Relaxed surfaces of LiGaO2 (Pna21)

Miller indices refer to the conventional cell with roughly a = 5.4 Å, b = 6.4 Å, c = 5.0 Å. A slab's termination, or an adsorbate's site, needn't be the most stable one. Unless it was free, the lattice is the bulk crystal's, which may come from another functional.

A (100) slab (12 Ga, 12 Li and 24 O atoms), relaxed in r2SCAN with the first 24 atoms held:
48
Lattice="5.0075 0 0 0 6.3511 0 0 0 28.5299" pbc="T T F"
O 1.854 5.632 10.596
O 1.958 2.302 10.711
Li 4.989 2.386 10.662
Ga 0.002 5.55 10.665
O 4.462 5.478 12.425
Ga 2.506 2.375 12.47
O 4.358 2.456 12.539
Li 2.485 5.561 12.473
O 1.854 3.895 13.293
Li 4.989 0.79 13.359
O 1.958 0.873 13.408
Ga 0.002 3.976 13.363
O 4.462 4.049 15.122
O 4.358 0.719 15.236
Ga 2.506 0.801 15.167
Li 2.485 3.966 15.17
O 1.854 5.632 15.991
O 1.958 2.302 16.105
Li 4.989 2.386 16.057
Ga 0.002 5.55 16.06
O 4.462 5.478 17.819
Ga 2.506 2.375 17.864
O 4.358 2.456 17.934
Li 2.485 5.561 17.868
Li 2.611 5.641 7.144
O 4.417 5.614 7.098
O 4.403 2.517 7.186
Ga 2.662 2.459 7.453
Li 0.009 0.799 7.865
O 1.858 3.99 7.865
Ga 4.988 4.153 7.891
O 1.96 0.917 8.036
O 4.486 4.047 9.724
Ga 2.529 0.785 9.82
Li 2.505 4.009 9.834
O 4.366 0.742 9.879
Li 0.001 0.833 18.696
O 1.862 3.917 18.651
Ga 0.026 3.961 18.71
O 1.982 0.872 18.806
O 4.464 4.093 20.494
Ga 2.484 0.978 20.639
O 4.362 0.815 20.665
Li 2.513 3.975 20.665
Ga 0.158 5.635 21.077
O 1.899 5.692 21.344
O 1.914 2.438 21.432
Li 0.107 2.465 21.386
